Relaxed structures: P4/mbm Hf3Ge2(110) on Immm CsS(011)

3 cells of Hf3Ge2(110) on 4 of CsS(011), with [1-10] along [100]; the film is strained by +4.2% and +2.4% in the plane and −2.1% along its normal. The learned potential PET-MAD placed the film on the substrate, for up to three pairs of terminations. DFT then relaxed up to 6 Å on each side of the interface, with the rest of the substrate held and the rest of the film rigid, and the same atoms of each slab alone.

The interface (32 Cs, 36 Ge, 54 Hf and 32 S atoms), relaxed in r2SCAN+rVV10:
154
Lattice="-10.2635 0 0 0 -11.5195 0 0 0 50.4" pbc="T T F"
Cs -5.136 -8.969 7.094
Cs -0.004 -8.969 7.094
Cs -7.702 -3.21 7.094
Cs -2.57 -3.21 7.094
S -7.705 -11.218 7.597
S -2.573 -11.218 7.597
S -5.139 -5.458 7.597
S -0.007 -5.458 7.597
S -7.705 -9.886 9.243
S -2.573 -9.886 9.243
S -5.139 -4.126 9.243
S -0.007 -4.126 9.243
Cs -7.705 -6.41 9.745
Cs -2.573 -6.41 9.745
Cs -5.139 -0.65 9.745
Cs -0.007 -0.65 9.745
Cs -7.698 -10.05 12.741
Cs -2.566 -10.05 12.741
Cs -5.132 -4.29 12.741
Cs 0 -4.29 12.741
S -7.698 -6.574 13.26
S -2.566 -6.574 13.26
S -5.132 -0.815 13.26
S 0 -0.815 13.26
S -5.132 -10.994 14.884
S 0 -10.994 14.884
S -7.698 -5.234 14.884
S -2.566 -5.234 14.884
Cs -5.132 -7.518 15.404
Cs 0 -7.518 15.404
Cs -7.698 -1.759 15.404
Cs -2.566 -1.759 15.404
Cs -5.132 -11.144 18.395
Cs 0 -11.144 18.395
Cs -7.698 -5.384 18.395
Cs -2.566 -5.384 18.395
S -5.132 -7.668 18.915
S 0 -7.668 18.915
S -7.698 -1.909 18.915
S -2.566 -1.909 18.915
S -5.132 -6.328 20.539
S 0 -6.328 20.539
S -7.698 -0.569 20.539
S -2.566 -0.569 20.539
Cs -7.698 -8.613 21.059
Cs -2.566 -8.613 21.059
Cs -5.132 -2.853 21.059
Cs 0 -2.853 21.059
Cs -5.001 -6.676 23.993
Cs -0.005 -6.578 24.15
Cs -7.562 -0.431 24.118
Cs -2.591 -0.724 24.177
S -5.155 -2.978 24.315
S -2.433 -8.902 24.517
S -7.675 -8.54 24.601
S -10.152 -2.054 26.138
S -5.165 -1.869 26.11
S -2.499 -7.749 26.283
Cs -7.45 -4.368 26.385
Cs -2.695 -4.171 26.41
Cs -9.988 -9.611 26.732
Cs -5.181 -9.739 26.803
S -10.24 -5.581 28.221
S -10.257 -1.351 28.177
Ge -6.516 -11.463 29.914
Ge -3.747 -11.459 29.908
Ge -6.528 -7.57 29.897
Ge -3.757 -7.55 29.92
Ge -6.58 -3.758 29.923
Ge -3.68 -3.762 29.921
Hf -8.553 -5.699 30.044
Hf -1.699 -5.694 30.03
Hf -8.512 -1.821 30.003
Hf -1.754 -1.825 30.01
Hf -1.923 -9.493 30.144
Hf -8.346 -9.515 30.225
Ge -0.009 -11.407 31.109
Ge -0.003 -7.664 31.138
Ge -0.001 -3.725 31.203
Hf -5.124 -9.509 31.474
Hf -5.135 -5.649 31.464
Hf -5.124 -1.865 31.457
Hf -7.693 -11.476 32.427
Hf -2.57 -11.456 32.418
Hf -7.685 -7.58 32.436
Hf -2.576 -7.593 32.432
Hf -2.566 -3.756 32.426
Hf -7.697 -3.746 32.428
Hf 0.001 -9.523 33.215
Hf -0.001 -5.686 33.165
Hf -0.003 -1.818 33.189
Ge -5.13 -11.446 33.533
Ge -5.131 -7.588 33.537
Ge -5.131 -3.759 33.54
Ge -8.917 -11.438 34.862
Ge -1.347 -11.435 34.861
Hf -6.884 -9.517 34.862
Hf -3.381 -9.523 34.861
Ge -8.917 -7.598 34.862
Ge -1.347 -7.595 34.861
Hf -6.884 -5.677 34.862
Hf -3.381 -5.683 34.861
Ge -8.917 -3.758 34.862
Ge -1.347 -3.756 34.861
Hf -6.884 -1.837 34.862
Hf -3.381 -1.843 34.861
Ge -5.133 -11.437 36.151
Ge -5.133 -7.597 36.151
Ge -5.133 -3.757 36.151
Hf 0 -9.519 36.534
Hf 0 -5.679 36.534
Hf 0 -1.84 36.534
Hf -7.7 -11.442 37.317
Hf -2.566 -11.438 37.316
Hf -7.7 -7.603 37.317
Hf -2.566 -7.598 37.316
Hf -7.7 -3.763 37.317
Hf -2.566 -3.758 37.316
Hf -5.134 -9.517 38.1
Hf -5.134 -5.678 38.1
Hf -5.134 -1.838 38.1
Ge 0 -11.44 38.479
Ge 0 -7.6 38.479
Ge 0 -3.76 38.479
Ge -6.509 -11.437 39.774
Ge -3.753 -11.437 39.777
Hf -8.507 -9.521 39.785
Hf -1.756 -9.519 39.787
Ge -6.509 -7.597 39.774
Ge -3.753 -7.597 39.777
Hf -8.507 -5.681 39.785
Hf -1.756 -5.679 39.787
Ge -6.509 -3.757 39.774
Ge -3.753 -3.757 39.777
Hf -8.507 -1.841 39.785
Hf -1.756 -1.839 39.787
Ge -10.261 -11.441 41.035
Ge -10.261 -7.601 41.035
Ge -10.261 -3.762 41.035
Hf -5.139 -9.519 41.387
Hf -5.139 -5.679 41.387
Hf -5.139 -1.839 41.387
Hf -7.694 -11.443 42.312
Hf -2.567 -11.444 42.313
Hf -7.694 -7.604 42.312
Hf -2.567 -7.604 42.313
Hf -7.694 -3.764 42.312
Hf -2.567 -3.764 42.313
Hf -0.005 -9.521 42.83
Hf -0.005 -5.681 42.83
Hf -0.005 -1.842 42.83
Ge -5.131 -11.436 43.304
Ge -5.131 -7.597 43.304
Ge -5.131 -3.757 43.304

The strained slab of P4/mbm Hf3Ge2(110) alone (36 Ge and 54 Hf atoms), relaxed in r2SCAN+rVV10:
90
Lattice="-10.2635 0 0 0 -11.5195 0 0 0 26.88" pbc="T T F"
Ge -6.488 -11.453 6.721
Ge -3.748 -11.454 6.722
Ge -6.488 -7.613 6.721
Ge -3.748 -7.614 6.722
Ge -6.488 -3.773 6.721
Ge -3.748 -3.774 6.722
Hf -8.357 -9.533 6.997
Hf -1.879 -9.534 6.997
Hf -8.357 -5.693 6.997
Hf -1.879 -5.694 6.998
Hf -8.357 -1.853 6.997
Hf -1.878 -1.854 6.997
Ge -10.25 -11.452 7.85
Ge -10.25 -7.613 7.85
Ge -10.25 -3.773 7.85
Hf -5.118 -9.534 8.298
Hf -5.118 -5.694 8.298
Hf -5.118 -1.854 8.298
Hf -7.672 -11.452 9.26
Hf -2.563 -11.454 9.259
Hf -7.672 -7.612 9.26
Hf -2.563 -7.615 9.259
Hf -7.672 -3.774 9.26
Hf -2.563 -3.773 9.259
Hf -10.249 -9.532 9.977
Hf -10.249 -5.693 9.977
Hf -10.249 -1.853 9.977
Ge -5.117 -11.454 10.364
Ge -5.117 -7.614 10.364
Ge -5.117 -3.775 10.364
Ge -8.902 -11.452 11.685
Ge -1.332 -11.45 11.684
Hf -6.869 -9.531 11.684
Hf -3.366 -9.537 11.684
Ge -8.902 -7.612 11.685
Ge -1.332 -7.61 11.684
Hf -6.869 -5.691 11.684
Hf -3.366 -5.698 11.684
Ge -8.902 -3.772 11.685
Ge -1.332 -3.77 11.684
Hf -6.869 -1.851 11.684
Hf -3.366 -1.858 11.684
Ge -5.118 -11.451 12.973
Ge -5.118 -7.611 12.973
Ge -5.118 -3.772 12.973
Hf -10.249 -9.534 13.356
Hf -10.249 -5.694 13.356
Hf -10.249 -1.854 13.356
Hf -7.685 -11.457 14.139
Hf -2.551 -11.452 14.139
Hf -7.685 -7.617 14.139
Hf -2.551 -7.612 14.139
Hf -7.685 -3.777 14.139
Hf -2.551 -3.772 14.139
Hf -5.118 -9.532 14.922
Hf -5.118 -5.692 14.922
Hf -5.118 -1.852 14.922
Ge -10.248 -11.454 15.302
Ge -10.248 -7.615 15.302
Ge -10.248 -3.775 15.302
Ge -6.494 -11.451 16.596
Ge -3.737 -11.451 16.6
Hf -8.492 -9.535 16.607
Hf -1.741 -9.533 16.609
Ge -6.494 -7.612 16.596
Ge -3.737 -7.611 16.6
Hf -8.492 -5.695 16.607
Hf -1.741 -5.693 16.609
Ge -6.494 -3.772 16.596
Ge -3.737 -3.771 16.6
Hf -8.492 -1.855 16.607
Hf -1.741 -1.853 16.609
Ge -10.245 -11.456 17.857
Ge -10.245 -7.616 17.857
Ge -10.245 -3.776 17.857
Hf -5.123 -9.533 18.209
Hf -5.123 -5.693 18.209
Hf -5.123 -1.854 18.209
Hf -7.679 -11.458 19.135
Hf -2.551 -11.458 19.135
Hf -7.679 -7.618 19.135
Hf -2.551 -7.618 19.135
Hf -7.679 -3.778 19.135
Hf -2.551 -3.779 19.135
Hf -10.253 -9.536 19.653
Hf -10.253 -5.696 19.653
Hf -10.253 -1.856 19.653
Ge -5.116 -11.451 20.126
Ge -5.116 -7.611 20.126
Ge -5.116 -3.771 20.126

The interface (32 Cs, 36 Ge, 54 Hf and 32 S atoms), relaxed in r2SCAN+rVV10:
154
Lattice="-10.2635 0 0 0 -11.5195 0 0 0 50.4" pbc="T T F"
Cs -5.136 -8.969 6.754
Cs -0.004 -8.969 6.754
Cs -7.702 -3.21 6.754
Cs -2.57 -3.21 6.754
S -7.705 -11.218 7.256
S -2.573 -11.218 7.256
S -5.139 -5.458 7.256
S -0.007 -5.458 7.256
S -7.705 -9.886 8.903
S -2.573 -9.886 8.903
S -5.139 -4.126 8.903
S -0.007 -4.126 8.903
Cs -7.705 -6.41 9.405
Cs -2.573 -6.41 9.405
Cs -5.139 -0.65 9.405
Cs -0.007 -0.65 9.405
Cs -7.698 -10.05 12.4
Cs -2.566 -10.05 12.4
Cs -5.132 -4.29 12.4
Cs 0 -4.29 12.4
S -7.698 -6.574 12.92
S -2.566 -6.574 12.92
S -5.132 -0.815 12.92
S 0 -0.815 12.92
S -5.132 -10.994 14.544
S 0 -10.994 14.544
S -7.698 -5.234 14.544
S -2.566 -5.234 14.544
Cs -5.132 -7.518 15.063
Cs 0 -7.518 15.063
Cs -7.698 -1.759 15.063
Cs -2.566 -1.759 15.063
Cs -5.132 -11.144 18.055
Cs 0 -11.144 18.055
Cs -7.698 -5.384 18.055
Cs -2.566 -5.384 18.055
S -5.132 -7.668 18.575
S 0 -7.668 18.575
S -7.698 -1.909 18.575
S -2.566 -1.909 18.575
S -5.132 -6.328 20.199
S 0 -6.328 20.199
S -7.698 -0.569 20.199
S -2.566 -0.569 20.199
Cs -7.698 -8.613 20.718
Cs -2.566 -8.613 20.718
Cs -5.132 -2.853 20.718
Cs 0 -2.853 20.718
Cs -7.702 -0.906 23.56
Cs -4.858 -6.516 23.763
Cs -10.028 -6.407 23.776
Cs -2.575 -0.728 23.801
S -7.198 -8.877 24.076
S -5.162 -3.014 24.144
S -0.101 -3.026 24.132
S -2.533 -8.753 25.308
S -7.437 -7.553 25.706
Cs -9.743 -10.076 25.805
S -5.204 -1.698 25.793
Cs -2.718 -4.002 26.145
Cs -7.794 -3.93 26.256
S -1.719 -7.325 26.626
Cs -5.4 -9.943 27.043
S -0.717 -1.547 27.595
Hf -1.234 -7.406 29.056
Ge -9.514 -5.474 29.109
Ge -9.478 -9.271 29.167
Ge -9.143 -1.573 29.22
Hf -1.121 -11.272 29.34
Hf -1.065 -3.411 29.34
Ge -2.927 -9.294 30.262
Ge -2.892 -5.424 30.256
Ge -2.931 -1.604 30.397
Hf -8.226 -7.363 30.68
Hf -8.2 -11.079 30.779
Hf -8.234 -3.63 30.765
Hf -5.538 -9.112 31.42
Hf -5.52 -5.624 31.389
Hf -5.506 -1.566 31.405
Hf -0.416 -9.261 31.603
Hf -0.407 -5.467 31.587
Hf -0.372 -1.588 31.619
Hf -2.956 -11.164 32.308
Hf -2.958 -7.357 32.279
Hf -2.955 -3.552 32.302
Ge -8.059 -1.601 32.646
Ge -8.075 -9.223 32.705
Ge -8.066 -5.489 32.691
Hf -6.334 -11.19 33.915
Ge -4.329 -9.269 33.946
Ge -4.329 -5.445 33.939
Hf -6.33 -3.524 33.902
Ge -4.339 -1.596 33.941
Hf -9.839 -11.195 33.996
Ge -1.64 -9.278 34.008
Hf -9.852 -7.354 34.01
Hf -6.332 -7.355 33.974
Ge -1.634 -5.434 34.002
Hf -9.837 -3.521 33.992
Ge -1.635 -1.601 34.01
Ge -8.093 -9.275 35.268
Ge -8.093 -5.435 35.268
Ge -8.093 -1.595 35.268
Hf -2.96 -11.197 35.651
Hf -2.96 -7.357 35.651
Hf -2.96 -3.517 35.651
Hf -5.526 -9.275 36.434
Hf -0.396 -9.28 36.434
Hf -5.526 -5.436 36.434
Hf -0.396 -5.44 36.434
Hf -5.526 -1.596 36.434
Hf -0.396 -1.601 36.434
Hf -8.093 -11.195 37.217
Hf -8.093 -7.355 37.217
Hf -8.093 -3.515 37.217
Ge -2.96 -9.276 37.601
Ge -2.96 -5.436 37.601
Ge -2.96 -1.597 37.601
Hf -1.231 -11.197 38.844
Ge -9.412 -9.274 38.848
Hf -1.231 -7.357 38.844
Ge -9.412 -5.434 38.848
Hf -1.231 -3.518 38.844
Ge -9.412 -1.595 38.848
Hf -4.734 -11.195 38.925
Ge -6.721 -9.275 38.915
Hf -4.734 -7.356 38.925
Ge -6.721 -5.435 38.915
Hf -4.734 -3.516 38.925
Ge -6.721 -1.595 38.915
Ge -3.007 -9.277 40.189
Ge -3.007 -5.437 40.189
Ge -3.007 -1.597 40.189
Hf -8.081 -11.197 40.563
Hf -8.081 -7.357 40.563
Hf -8.081 -3.517 40.563
Hf -0.398 -9.277 41.214
Hf -0.398 -5.438 41.214
Hf -0.398 -1.598 41.214
Hf -5.559 -9.28 41.461
Hf -5.559 -5.441 41.461
Hf -5.559 -1.601 41.461
Hf -2.808 -11.197 42.102
Hf -2.808 -7.357 42.102
Hf -2.808 -3.517 42.102
Ge -8.148 -9.279 42.562
Ge -8.148 -5.44 42.562
Ge -8.148 -1.6 42.562
Hf -9.934 -11.199 43.467
Hf -9.934 -7.359 43.467
Hf -9.934 -3.519 43.467
Ge -1.598 -9.28 43.672
Ge -1.598 -5.44 43.672
Ge -1.598 -1.6 43.672

The strained slab of P4/mbm Hf3Ge2(110) alone (36 Ge and 54 Hf atoms), relaxed in r2SCAN+rVV10:
90
Lattice="-10.2635 0 0 0 -11.5195 0 0 0 28" pbc="T T F"
Ge -9.5 -9.279 6.682
Ge -9.5 -5.439 6.682
Ge -9.5 -1.599 6.682
Hf -1.168 -11.199 6.928
Hf -1.168 -7.359 6.928
Hf -1.168 -3.519 6.928
Ge -2.943 -9.279 7.854
Ge -2.943 -5.439 7.854
Ge -2.943 -1.599 7.854
Hf -8.276 -11.199 8.27
Hf -8.276 -7.359 8.27
Hf -8.276 -3.519 8.27
Hf -5.547 -9.279 8.98
Hf -5.547 -5.439 8.98
Hf -5.547 -1.599 8.98
Hf -0.416 -9.279 9.18
Hf -0.416 -5.439 9.18
Hf -0.416 -1.599 9.18
Hf -2.993 -11.199 9.851
Hf -2.993 -7.359 9.851
Hf -2.993 -3.519 9.851
Ge -8.085 -9.279 10.234
Ge -8.085 -5.439 10.234
Ge -8.085 -1.599 10.234
Hf -6.351 -11.198 11.486
Ge -4.352 -9.279 11.508
Hf -6.351 -7.359 11.486
Ge -4.352 -5.439 11.508
Hf -6.351 -3.519 11.486
Ge -4.352 -1.599 11.508
Hf -9.862 -11.199 11.576
Ge -1.659 -9.279 11.574
Hf -9.862 -7.359 11.576
Ge -1.659 -5.439 11.574
Hf -9.862 -3.519 11.576
Ge -1.659 -1.6 11.574
Ge -8.109 -9.277 12.833
Ge -8.109 -5.437 12.833
Ge -8.109 -1.597 12.833
Hf -2.976 -11.199 13.216
Hf -2.976 -7.359 13.216
Hf -2.976 -3.519 13.216
Hf -5.542 -9.278 13.998
Hf -0.412 -9.283 13.999
Hf -5.542 -5.438 13.998
Hf -0.412 -5.443 13.999
Hf -5.542 -1.598 13.998
Hf -0.412 -1.603 13.999
Hf -8.11 -11.197 14.782
Hf -8.11 -7.357 14.782
Hf -8.11 -3.518 14.782
Ge -2.976 -9.279 15.166
Ge -2.976 -5.439 15.166
Ge -2.976 -1.599 15.166
Hf -1.248 -11.2 16.409
Ge -9.428 -9.277 16.413
Hf -1.248 -7.36 16.409
Ge -9.428 -5.437 16.413
Hf -1.248 -3.52 16.409
Ge -9.428 -1.597 16.413
Hf -4.75 -11.198 16.489
Ge -6.738 -9.277 16.48
Hf -4.75 -7.358 16.489
Ge -6.738 -5.437 16.48
Hf -4.75 -3.518 16.489
Ge -6.738 -1.597 16.48
Ge -3.023 -9.279 17.754
Ge -3.023 -5.439 17.754
Ge -3.023 -1.599 17.754
Hf -8.097 -11.199 18.128
Hf -8.097 -7.359 18.128
Hf -8.097 -3.519 18.128
Hf -0.414 -9.28 18.779
Hf -0.414 -5.44 18.779
Hf -0.414 -1.6 18.779
Hf -5.575 -9.283 19.026
Hf -5.575 -5.443 19.026
Hf -5.575 -1.603 19.026
Hf -2.824 -11.199 19.667
Hf -2.824 -7.359 19.667
Hf -2.824 -3.519 19.667
Ge -8.165 -9.282 20.127
Ge -8.165 -5.442 20.127
Ge -8.165 -1.602 20.127
Hf -9.95 -11.201 21.032
Hf -9.95 -7.361 21.032
Hf -9.95 -3.521 21.032
Ge -1.614 -9.282 21.237
Ge -1.614 -5.442 21.237
Ge -1.614 -1.602 21.237
